Relaxed structures from a DFT study of these cases:
- Sn on Zn's site near the interface of amorphous Al2O3 on amorphous InGaZn4O7
- Sn on Zn's site with added H near the interface of amorphous Al2O3 on amorphous InGaZn4O7

They can include metastable forms and reference structures, such as a clean host or a free molecule. Learned potentials proposed many of the starting structures, and made any amorphous part.

A periodic cell (Al52Ga11HIn11O155SnZn43, charge +2, net moment 1 μB), relaxed in r2SCAN:
274
Lattice="11 0 0 0 11 0 0 0 25.5228" pbc="T T T"
Al 3.61 1.363 0.072
Zn 3.564 4.397 0.069
Zn 0.54 1.328 0.242
O 5.521 3.911 0.173
O 8.548 7.744 0.181
Al 10.678 4.571 0.377
Zn 2.219 6.993 0.44
Zn 10.5 7.896 0.446
Zn 5.08 8.645 0.421
Ga 6.628 0.501 0.534
O 6.987 9.73 0.609
In 7.547 5.799 0.682
O 3.203 8.859 0.821
Zn 8.607 2.312 1.434
O 6.012 7.189 1.44
O 2.984 5.592 1.456
O 3.928 1.894 1.726
O 10.401 1.55 1.846
O 6.852 1.379 2.136
O 7.739 3.983 2.076
O 0.884 7.584 2.057
In 7.74 8.437 2.144
O 10.845 4.462 2.165
In 5.679 3.191 2.283
Zn 4.463 6.502 2.385
Zn 1.358 5.674 2.615
O 8.724 6.596 2.579
Zn 2.345 8.879 2.678
Zn 10.703 10.886 2.809
O 9.534 9.344 2.979
O 1.662 10.676 3.041
Ga 3.04 0.943 3.072
Zn 0.335 2.76 3.178
O 4.879 4.859 3.334
Zn 10.476 7.641 3.466
In 8.957 4.798 3.638
O 3.804 7.881 3.632
O 6.955 9.562 3.682
Zn 6.331 0.57 3.824
O 4.417 10.954 3.788
O 2.141 2.403 3.867
Zn 5.215 9.006 4.426
O 5.375 2.466 4.463
O 1.949 5.431 4.478
Ga 8.659 9.998 4.634
O 10.202 3.347 4.729
In 3.443 3.834 4.685
O 0.979 8.348 4.739
O 10.291 0.149 4.802
Zn 5.734 5.803 4.811
O 9.964 6.317 5.061
Zn 2.635 7.251 5.088
O 7.554 5.029 5.247
Zn 1.069 10.301 5.177
O 7.656 0.437 5.348
Zn 4.367 0.681 5.642
O 6.37 7.415 5.572
Zn 9.4 1.608 5.823
In 0.387 4.801 5.796
Ga 8.146 6.858 5.882
O 8.921 8.667 5.897
O 2.512 0.314 6.112
O 4.662 4.719 6.103
In 6.434 3.305 6.163
O 4.996 9.799 6.213
In 10.825 7.931 6.486
Zn 1.43 1.696 6.726
O 1.892 3.576 6.731
O 3.291 7.698 6.847
Zn 6.603 10.821 6.885
O 5.412 1.502 7.147
O 8.189 2.507 7.073
Zn 5.324 8.128 7.18
O 0.872 9.511 7.266
Zn 2.96 9.659 7.286
O 10.72 1.506 7.532
O 0.629 6.203 7.453
O 8.713 6.817 7.713
Zn 4.69 5.145 7.983
O 6.248 4.044 8.25
Zn 2.393 6.779 8.254
Zn 9.675 2.918 8.396
Zn 0.013 10.781 8.402
O 5.629 6.799 8.546
O 6.754 9.732 8.461
Zn 4.138 1.179 8.601
Ga 2.001 3.736 8.601
Zn 6.917 2.257 8.659
Zn 7.316 5.639 8.751
Zn 10.323 5.76 8.912
In 8.313 8.505 8.923
O 3.934 10.271 8.896
O 2.56 2.097 9.189
O 3.156 5.048 9.181
O 8.846 4.544 9.254
O 0.405 3.989 9.451
O 9.503 10.097 9.559
O 8.535 2.074 9.933
O 5.631 1.427 9.971
O 2.612 7.57 9.976
O 1.182 10.605 9.979
Zn 5.83 10.357 10.102
O 10.577 7.09 10.332
O 7.606 7.207 10.422
Zn 5.61 7.41 10.365
In 2.956 9.568 10.607
Ga 8.739 0.429 10.71
In 1.597 1.38 10.923
Ga 8.484 3.711 10.904
Zn 3.566 5.244 11.137
Ga 1.223 7.221 11.096
Zn 10.773 9.726 11.159
Ga 5.524 2.56 11.345
O 4.911 9.005 11.311
O 6.736 3.937 11.375
Zn 0.463 4.417 11.356
O 7.285 10.674 11.468
O 10.3 0.636 11.69
Zn 9.066 6.989 11.672
O 9.619 4.833 11.843
O 3.185 0.323 11.875
O 5.024 6.271 11.912
O 4.023 3.449 11.951
O 1.778 5.738 12.129
O 1.3 8.781 12.061
O 0.842 2.745 12.277
O 9.467 8.781 12.557
Zn 6.581 5.404 12.674
O 8.438 2.304 12.862
Zn 4.773 7.924 12.947
Zn 7.699 9.493 12.882
Ga 10.226 1.954 13.047
O 5.536 1.606 13.211
Al 3.963 0.468 13.393
O 8.077 6.326 13.583
Zn 0.069 8.655 13.616
Zn 9.639 5.22 13.755
Ga 7.255 1.651 14.037
Sn 4.353 3.322 13.965
Al 1.907 6.087 13.981
O 3.143 7.424 14.027
O 0.157 6.721 14.145
O 6.433 8.444 14.098
Zn 1.467 2.614 14.225
O 2.712 4.446 14.322
O 6.028 4.368 14.271
O 0.144 1.118 14.361
O 3.199 1.707 14.351
O 10.489 3.677 14.407
O 4.211 9.978 14.377
O 7.25 10.785 14.581
O 1.27 9.586 14.881
Al 7.616 7.346 14.97
Al 2.873 8.871 15.02
H 4.139 6.398 15.255
Al 5.817 9.837 15.268
Al 0.331 10.938 15.576
O 7.806 1.866 15.833
O 1.661 6.01 15.914
O 9.129 7.743 15.874
Al 5.987 4.814 16.032
O 4.239 5.779 16.007
Al 0.019 6.788 15.98
O 9.677 10.357 15.999
Al 8.134 0.163 16.125
O 4.645 3.302 16.095
Al 10.682 3.77 16.128
Al 2.699 4.537 16.203
O 6.655 6.49 16.151
O 1.425 3.236 16.27
O 5.351 0.202 16.554
O 10.094 5.408 16.594
O 3.196 8.349 16.669
O 6.517 9.002 16.689
O 0.87 0.546 17.049
O 7.442 4.231 16.953
Al 4.846 1.83 17.119
O 0.327 8.196 17.095
Al 9.717 8.932 17.053
O 9.823 2.88 17.302
Al 1.588 1.984 17.569
Al 7.952 2.569 17.556
Al 8.63 5.355 17.629
Al 3.518 6.553 17.568
O 7.718 0.063 17.833
Al 6.431 7.498 17.786
O 3.283 1.559 17.914
O 3.036 4.783 17.92
Al 1.881 8.662 17.908
Al 6.073 10.3 18.038
O 6.154 2.427 18.189
O 5.076 6.49 18.419
O 7.811 6.639 18.513
O 2.405 7.22 18.708
O 9.448 9.452 18.712
O 2.229 10.082 18.843
O 1.096 2.962 18.937
O 5.854 8.818 19.026
O 8.745 1.948 19.156
Al 10.192 3.077 19.17
O 9.188 4.601 19.163
Al 8.932 0.182 19.324
Al 3.34 0.391 19.283
O 5.105 0.2 19.353
Al 2.512 4.215 19.531
Al 5.755 3.119 19.754
O 3.948 3.124 20.082
O 6.481 4.717 20.07
O 1.123 5.307 20.1
Al 5.206 5.939 20.118
O 0.716 8.447 20.13
Al 9.985 8.54 20.112
Al 8.178 5.646 20.212
O 10.66 0.286 20.27
Al 1.992 6.982 20.404
O 9.287 7.04 20.488
Al 1.176 10.179 20.45
O 3.568 5.59 20.63
Al 4.999 8.662 20.595
O 7.734 10.792 20.598
O 2.435 0.461 20.805
Al 6.107 0.378 20.965
O 10.543 3.029 20.977
O 3.276 8.352 21.01
O 5.9 2.109 21.176
O 5.858 7.19 21.182
Al 0.578 4.363 21.464
Al 10.739 1.431 21.721
O 9.536 9.218 21.687
O 5.266 9.994 21.678
Al 4.22 2.661 21.864
O 2.215 3.755 22.041
O 8.386 5.562 22.059
O 1.825 6.644 22.176
Al 9.024 7.31 22.235
Al 8.389 10.478 22.276
O 0.937 10.101 22.365
O 9.218 1.129 22.545
Al 3.29 5.346 22.542
Al 2.346 0.337 22.614
O 3.963 1.155 22.767
O 4.719 4.114 22.805
Al 2.968 8.085 22.799
O 6.809 0.342 22.984
O 1.067 1.635 22.961
O 10.791 4.808 22.992
O 7.62 7.979 23.009
Al 5.971 7.242 23.111
O 4.213 6.842 23.156
O 10.442 7.505 23.297
O 7.547 3.39 23.401
Al 8.957 4.579 23.375
Al 10.611 9.329 23.409
Al 5.044 10.565 23.423
O 3.24 9.858 23.513
Al 7.882 1.673 23.572
Al 0.82 6.357 23.703
Al 1.65 3.27 23.809
O 8.949 9.96 23.937
Al 6.036 4.233 24.008
O 2.277 5.087 24.097
O 5.738 8.877 24.12
O 6.543 5.895 24.204
O 1.941 7.865 24.268
Al 7.688 8.894 24.593
O 3.053 2.745 24.749
O 5.034 0.421 25.104
O 0.411 3.16 25.14
O 0.292 9.547 25.108
Al 2.115 9.579 25.06
O 9.068 4.715 25.153
O 7.99 1.478 25.292
O 0.328 6.136 25.445
O 2.167 0.338 25.515

A periodic cell (Al52Ga11HIn11O155SnZn43, charge +2, net moment 1 μB), relaxed in r2SCAN:
274
Lattice="11 0 0 0 11 0 0 0 25.5228" pbc="T T T"
O 2.183 0.347 0.003
Al 3.626 1.375 0.049
Zn 3.578 4.415 0.055
Zn 0.555 1.348 0.201
O 5.536 3.933 0.171
O 8.554 7.759 0.173
Al 10.681 4.596 0.365
Zn 2.243 6.988 0.392
Zn 10.508 7.919 0.438
Zn 5.09 8.654 0.397
Ga 6.643 0.509 0.52
O 6.992 9.737 0.596
In 7.55 5.819 0.665
O 3.21 8.861 0.797
Zn 8.62 2.318 1.412
O 2.991 5.612 1.446
O 6.015 7.205 1.434
O 3.963 1.899 1.704
O 10.422 1.568 1.829
O 6.882 1.374 2.125
O 7.766 3.993 2.063
O 0.883 7.611 2.087
In 7.747 8.453 2.13
O 10.851 4.482 2.156
In 5.715 3.204 2.268
Zn 4.466 6.523 2.377
Zn 1.359 5.704 2.587
O 8.714 6.612 2.576
Zn 2.371 8.898 2.631
Zn 10.693 10.9 2.769
Ga 3.06 0.962 3.034
O 9.543 9.358 2.971
O 1.67 10.69 3.026
Zn 0.341 2.777 3.166
O 4.885 4.882 3.316
Zn 10.487 7.668 3.504
In 8.961 4.817 3.629
O 3.803 7.908 3.621
O 6.962 9.579 3.673
Zn 6.326 0.613 3.84
O 2.164 2.422 3.818
O 4.406 10.978 3.803
O 5.475 2.504 4.382
O 1.96 5.455 4.45
Zn 5.261 8.964 4.43
In 3.449 3.843 4.641
Ga 8.665 10.004 4.624
O 10.211 3.364 4.713
O 10.302 0.161 4.788
Zn 5.756 5.767 4.814
O 0.962 8.392 4.826
O 9.973 6.324 5.046
Zn 2.63 7.281 5.071
Zn 1.091 10.35 5.072
O 7.577 5.014 5.259
O 7.679 0.435 5.356
O 6.379 7.39 5.566
Zn 4.306 0.55 5.668
In 0.389 4.821 5.748
Zn 9.441 1.579 5.88
Ga 8.155 6.851 5.9
O 8.934 8.654 5.867
O 4.663 4.668 6.078
O 2.446 0.228 6.164
In 6.461 3.253 6.15
O 5.023 9.754 6.206
In 10.809 7.964 6.562
O 1.837 3.565 6.666
O 3.293 7.678 6.833
Zn 6.633 10.779 6.877
O 5.415 1.458 7.028
Zn 1.507 1.645 6.952
O 8.224 2.491 7.108
Zn 5.356 8.119 7.211
Zn 2.882 9.585 7.348
O 0.59 6.158 7.433
O 10.72 1.458 7.587
O 0.867 9.379 7.583
O 8.72 6.813 7.731
Zn 4.695 5.126 7.947
O 6.251 4.019 8.211
Zn 2.34 6.806 8.229
O 6.75 9.617 8.412
Zn 4.226 1.162 8.524
Zn 9.717 2.857 8.505
Ga 1.988 3.811 8.515
O 5.615 6.751 8.536
Zn 0.068 10.8 8.578
Zn 7.004 2.302 8.706
Zn 7.316 5.591 8.813
O 2.579 2.1 8.909
Zn 10.264 5.714 8.916
O 3.867 10.282 8.916
In 8.326 8.458 9.049
O 3.141 5.093 9.118
O 8.823 4.453 9.334
O 0.426 3.99 9.439
O 9.507 10.074 9.624
O 5.689 1.383 9.884
O 2.47 7.615 9.928
O 8.566 2.012 10.028
Zn 5.699 10.219 10.034
O 1.152 10.904 10.233
O 10.469 7.106 10.265
O 7.547 7.074 10.413
Zn 5.552 7.294 10.377
In 2.845 9.579 10.644
Ga 8.555 0.319 10.72
In 2.093 1.648 10.933
Ga 8.454 3.651 11.055
Zn 3.496 5.191 11.104
Ga 1.103 7.221 11.055
O 4.774 8.851 11.244
Ga 5.453 2.469 11.3
Zn 10.765 9.848 11.299
O 6.64 3.884 11.362
Zn 0.401 4.378 11.376
O 7.138 10.418 11.352
O 3.73 3.203 11.56
Zn 8.997 6.942 11.707
O 3.438 0.3 11.817
O 9.598 4.91 11.851
O 4.964 6.147 11.958
O 9.778 0.309 12.09
O 1.714 5.743 12.088
O 1.22 8.764 12.053
O 0.716 2.623 12.167
O 9.389 8.638 12.641
Zn 6.532 5.312 12.736
O 8.498 2.572 12.852
Zn 4.787 7.89 12.941
Ga 10.18 1.824 13.012
Zn 7.762 9.633 12.991
O 5.604 1.653 13.139
Al 4.088 0.51 13.397
O 8.009 6.256 13.611
Zn 10.999 8.62 13.666
Sn 4.286 3.429 13.809
Zn 9.62 5.224 13.792
Al 1.897 6.109 13.973
O 3.118 7.442 13.996
Ga 7.201 2.331 14.111
O 6.363 8.389 14.107
O 3.179 1.766 14.202
Zn 1.404 2.667 14.198
O 0.186 6.71 14.23
O 2.565 4.445 14.301
O 0.128 1.184 14.403
O 6.398 4.06 14.401
O 4.208 10.008 14.368
O 10.565 3.764 14.454
O 7.213 10.746 14.573
O 1.254 9.608 14.834
Al 7.582 7.337 14.966
Al 2.867 8.905 14.979
H 4.181 6.388 15.208
Al 5.819 9.824 15.25
Al 0.332 10.951 15.565
O 7.846 1.921 15.798
O 4.283 5.739 15.932
O 9.075 7.753 15.882
Al 8.128 0.204 16.003
O 1.772 6.043 16.02
O 9.676 10.375 15.954
O 4.566 3.319 16.062
Al 6.028 4.761 16.072
Al 0.112 6.765 16.057
Al 10.715 3.786 16.174
Al 2.769 4.464 16.196
O 6.669 6.444 16.162
O 1.444 3.222 16.302
O 5.328 0.214 16.544
O 3.181 8.382 16.631
O 10.139 5.426 16.672
O 6.467 8.983 16.692
O 7.467 4.213 17.023
Al 9.692 8.953 17.013
O 0.881 0.516 17.053
Al 4.813 1.838 17.087
O 0.32 8.236 17.085
O 9.841 2.87 17.324
Al 3.443 6.547 17.483
Al 1.57 1.968 17.587
Al 7.957 2.533 17.57
Al 8.639 5.37 17.657
O 7.729 0.118 17.752
Al 6.405 7.498 17.777
O 3.272 1.565 17.92
O 3.073 4.765 17.92
Al 1.889 8.696 17.881
Al 6.081 10.311 18.001
O 6.124 2.433 18.16
O 5.017 6.528 18.379
O 7.775 6.634 18.534
O 2.379 7.232 18.673
O 9.433 9.468 18.686
O 2.243 10.088 18.851
O 1.092 2.957 18.958
O 5.88 8.84 19.031
O 8.73 1.96 19.178
Al 10.183 3.09 19.185
O 9.193 4.619 19.195
O 5.115 0.207 19.34
Al 8.93 0.19 19.288
Al 3.351 0.401 19.281
Al 2.51 4.215 19.517
Al 5.74 3.127 19.729
O 3.938 3.124 20.092
O 6.451 4.729 20.053
O 1.121 5.315 20.084
Al 5.181 5.96 20.069
O 0.709 8.461 20.13
Al 9.978 8.559 20.089
Al 8.153 5.668 20.209
O 10.668 0.296 20.257
Al 1.988 6.993 20.375
Al 1.182 10.188 20.44
O 9.281 7.059 20.477
O 3.558 5.599 20.621
Al 5.004 8.677 20.576
O 7.74 10.8 20.575
O 2.442 0.473 20.804
Al 6.111 0.384 20.928
O 10.538 3.042 20.993
O 3.278 8.365 20.992
O 5.908 2.115 21.157
O 5.847 7.193 21.163
Al 0.572 4.384 21.454
Al 10.748 1.437 21.713
O 9.539 9.232 21.676
O 5.269 10.009 21.666
Al 4.245 2.665 21.857
O 2.2 3.781 22.049
O 8.374 5.585 22.055
O 1.82 6.661 22.159
Al 9.026 7.331 22.218
Al 8.391 10.492 22.256
O 0.939 10.118 22.363
O 9.225 1.136 22.536
Al 3.287 5.361 22.523
Al 2.352 0.351 22.604
O 3.968 1.172 22.774
O 4.717 4.12 22.808
Al 2.966 8.098 22.773
O 6.817 0.353 22.974
O 1.072 1.643 22.969
O 10.788 4.84 22.985
O 7.617 7.993 22.992
O 4.209 6.857 23.148
Al 5.969 7.252 23.084
O 10.435 7.524 23.297
O 7.552 3.405 23.395
Al 8.959 4.6 23.361
Al 10.61 9.347 23.396
Al 5.055 10.58 23.405
O 3.244 9.873 23.503
Al 7.888 1.685 23.554
Al 0.815 6.378 23.685
Al 1.655 3.291 23.798
O 8.95 9.972 23.926
Al 6.042 4.25 23.996
O 2.282 5.114 24.099
O 5.742 8.891 24.104
O 6.538 5.915 24.198
O 1.935 7.888 24.248
Al 7.691 8.904 24.574
O 3.047 2.764 24.756
Al 2.12 9.594 25.038
O 5.049 0.431 25.092
O 0.409 3.184 25.129
O 9.072 4.741 25.142
O 0.295 9.57 25.105
O 8.004 1.49 25.276
O 0.338 6.163 25.446

A periodic cell (Al52Ga11HIn11O155SnZn43, charge +2, net moment 1 μB), relaxed in r2SCAN:
274
Lattice="11 0 0 0 11 0 0 0 25.5228" pbc="T T T"
Al 3.647 1.378 0.036
Zn 3.596 4.418 0.048
Zn 0.571 1.349 0.175
O 5.551 3.938 0.173
O 8.57 7.764 0.179
Al 10.698 4.6 0.352
Zn 2.279 6.968 0.354
Zn 10.528 7.92 0.428
Zn 5.104 8.654 0.387
Ga 6.661 0.513 0.519
O 7.012 9.742 0.599
In 7.564 5.827 0.664
O 3.223 8.852 0.789
Zn 8.633 2.326 1.403
O 3 5.611 1.445
O 6.021 7.21 1.435
O 3.977 1.895 1.696
O 10.432 1.565 1.809
O 6.897 1.369 2.129
O 7.77 3.992 2.058
O 10.855 4.48 2.145
O 0.875 7.614 2.095
In 7.748 8.455 2.132
In 5.726 3.198 2.263
Zn 4.474 6.521 2.373
Zn 1.357 5.71 2.567
O 8.707 6.609 2.58
Zn 2.372 8.888 2.607
Zn 10.67 10.898 2.746
Ga 3.06 0.955 3.01
O 9.537 9.353 2.987
O 1.663 10.684 2.999
Zn 0.335 2.778 3.151
O 4.885 4.874 3.309
Zn 10.479 7.658 3.502
In 8.949 4.813 3.628
O 3.797 7.902 3.616
O 6.957 9.571 3.685
Zn 6.323 0.606 3.839
O 2.159 2.41 3.797
O 4.397 10.972 3.8
O 5.481 2.492 4.373
O 1.945 5.45 4.44
Zn 5.251 8.956 4.43
In 3.435 3.837 4.614
Ga 8.659 9.996 4.64
O 10.196 3.36 4.698
O 10.289 0.163 4.782
Zn 5.75 5.757 4.811
O 0.953 8.396 4.837
O 9.951 6.329 5.049
Zn 1.09 10.357 5.005
Zn 2.619 7.272 5.057
O 7.566 5.003 5.262
O 7.665 0.42 5.379
O 6.366 7.377 5.582
Zn 4.283 0.538 5.663
In 0.368 4.818 5.734
Zn 9.422 1.568 5.891
Ga 8.144 6.838 5.912
O 8.92 8.653 5.901
O 2.418 0.198 6.146
In 6.445 3.236 6.145
O 4.646 4.648 6.058
O 4.99 9.735 6.208
O 1.788 3.529 6.637
In 10.806 7.98 6.567
O 3.276 7.651 6.827
Zn 1.467 1.603 6.945
Zn 6.6 10.755 6.882
O 5.387 1.44 7.026
O 8.212 2.496 7.119
Zn 5.332 8.093 7.216
Zn 2.871 9.566 7.317
O 0.543 6.149 7.423
O 10.682 1.428 7.599
O 0.873 9.323 7.675
O 8.662 6.781 7.754
Zn 4.658 5.104 7.919
O 6.214 4.001 8.207
Zn 2.287 6.793 8.209
O 6.704 9.586 8.42
Zn 4.2 1.165 8.532
Zn 9.703 2.846 8.531
Ga 1.929 3.76 8.482
O 5.566 6.717 8.556
Zn 0.039 10.779 8.593
Zn 6.993 2.3 8.707
Zn 7.277 5.559 8.82
O 2.516 2.05 8.883
Zn 10.219 5.705 8.913
O 3.836 10.267 8.902
O 3.084 5.056 9.048
In 8.276 8.423 9.068
O 0.379 3.985 9.42
O 8.781 4.437 9.371
O 9.456 10.051 9.628
O 5.685 1.387 9.882
O 2.442 7.555 9.927
Zn 5.64 10.226 10.027
O 8.546 2.003 10.059
O 10.423 7.089 10.274
O 1.079 10.905 10.273
O 7.483 7.048 10.449
Zn 5.509 7.272 10.38
In 2.761 9.539 10.581
Ga 8.477 0.293 10.688
In 2.087 1.621 10.955
Zn 3.333 5.039 11.007
Ga 8.419 3.646 11.095
Ga 1.068 7.179 11.062
O 4.721 8.791 11.202
Ga 5.417 2.481 11.3
Zn 10.698 9.813 11.311
O 3.672 3.144 11.44
O 6.598 3.912 11.39
Zn 0.347 4.359 11.378
O 7.081 10.374 11.357
O 3.492 0.219 11.698
Zn 8.951 6.928 11.727
O 9.562 4.913 11.887
O 4.848 6.004 12.008
O 1.182 8.748 12.015
O 0.607 2.577 12.103
O 1.706 5.704 12.069
O 9.62 0.212 12.15
H 4.242 6.419 12.657
O 9.4 8.585 12.699
O 8.459 2.562 12.885
Zn 6.538 5.202 12.874
Ga 10.124 1.761 12.98
Zn 4.931 8.392 13.017
Zn 7.918 9.797 13.023
O 5.567 1.629 13.126
Al 4.056 0.503 13.297
O 7.985 6.248 13.647
Zn 0.044 8.588 13.686
Zn 9.655 5.272 13.826
O 3.176 7.505 13.834
O 3.014 1.722 13.93
Sn 4.268 3.35 13.895
Al 2.015 6.119 14.045
O 6.506 8.55 14.122
Ga 7.191 2.217 14.174
Zn 1.329 2.727 14.187
O 2.579 4.426 14.278
O 0.288 6.705 14.272
O 4.287 10.02 14.303
O 0.075 1.199 14.392
O 10.588 3.825 14.502
O 6.353 3.976 14.507
O 7.261 10.934 14.591
O 1.314 9.639 14.783
Al 2.913 8.892 14.934
Al 7.675 7.433 14.958
Al 5.891 9.933 15.299
Al 0.384 10.97 15.539
O 7.914 1.98 15.867
O 4.257 2.986 15.935
O 9.168 7.794 15.859
O 4.413 5.497 16.026
O 1.937 6.075 16.027
O 9.728 10.396 15.964
Al 8.216 0.268 16.069
Al 6.113 4.961 16.078
Al 0.267 6.77 16.099
Al 10.77 3.833 16.22
Al 2.931 4.362 16.221
O 6.741 6.598 16.157
O 1.466 3.236 16.321
O 5.34 0.21 16.569
O 3.274 8.44 16.573
O 10.25 5.485 16.742
O 6.577 9.067 16.705
O 0.934 0.531 17.026
O 7.522 4.325 17.024
Al 9.781 8.969 17.016
Al 4.782 1.803 17.12
O 0.42 8.27 17.075
O 9.863 2.939 17.359
Al 3.537 6.448 17.396
Al 1.595 1.981 17.606
Al 7.98 2.639 17.586
Al 8.726 5.435 17.692
O 7.772 0.146 17.792
Al 6.456 7.555 17.78
Al 2.02 8.693 17.845
O 3.275 1.553 18.001
O 3.094 4.694 17.971
Al 6.14 10.341 18.028
O 6.111 2.516 18.11
O 5.076 6.563 18.376
O 7.826 6.687 18.547
O 2.477 7.211 18.618
O 9.491 9.481 18.687
O 2.295 10.071 18.861
O 1.094 2.94 18.994
O 5.916 8.872 19.035
O 8.742 1.994 19.19
Al 10.202 3.115 19.21
O 9.214 4.648 19.227
O 5.167 0.248 19.348
Al 8.969 0.216 19.296
Al 3.39 0.382 19.317
Al 2.521 4.191 19.551
Al 5.749 3.146 19.719
O 6.469 4.744 20.05
Al 5.198 5.976 20.05
O 3.963 3.117 20.137
O 1.138 5.329 20.07
O 0.75 8.447 20.132
Al 10.019 8.558 20.09
Al 8.157 5.694 20.222
O 10.703 0.311 20.264
Al 2.037 6.989 20.33
Al 1.215 10.175 20.439
O 9.318 7.064 20.495
O 3.585 5.606 20.626
Al 5.038 8.681 20.573
O 7.784 10.808 20.581
O 2.472 0.453 20.822
Al 6.16 0.397 20.94
O 10.543 3.069 21.021
O 3.313 8.368 20.978
O 5.968 2.134 21.152
O 5.878 7.198 21.159
Al 0.572 4.429 21.453
Al 10.777 1.456 21.714
O 9.575 9.239 21.68
O 5.3 10.019 21.659
Al 4.322 2.656 21.871
O 2.186 3.817 22.047
O 8.371 5.607 22.067
O 1.84 6.671 22.143
Al 9.049 7.346 22.226
Al 8.428 10.499 22.259
O 0.971 10.11 22.374
O 9.258 1.144 22.546
Al 3.302 5.37 22.513
Al 2.38 0.35 22.611
O 4.006 1.172 22.779
O 4.734 4.123 22.82
Al 2.98 8.102 22.754
O 6.845 0.363 22.967
O 1.104 1.645 22.969
O 10.791 4.879 22.987
O 7.638 8.008 22.993
O 4.229 6.867 23.143
Al 5.99 7.259 23.077
O 10.449 7.538 23.315
O 7.57 3.415 23.399
Al 8.97 4.617 23.359
Al 10.636 9.355 23.4
Al 5.08 10.58 23.4
Al 7.913 1.696 23.55
O 3.274 9.874 23.5
Al 0.831 6.391 23.673
Al 1.677 3.3 23.784
O 8.974 9.98 23.932
Al 6.062 4.261 24.001
O 2.306 5.129 24.101
O 5.765 8.899 24.104
O 6.552 5.926 24.206
O 1.951 7.896 24.235
Al 7.712 8.911 24.575
O 3.064 2.769 24.749
Al 2.14 9.595 25.029
O 5.071 0.432 25.09
O 0.425 3.19 25.111
O 9.085 4.749 25.142
O 0.316 9.578 25.113
O 8.016 1.497 25.274
O 0.363 6.167 25.444
O 2.205 0.349 25.515
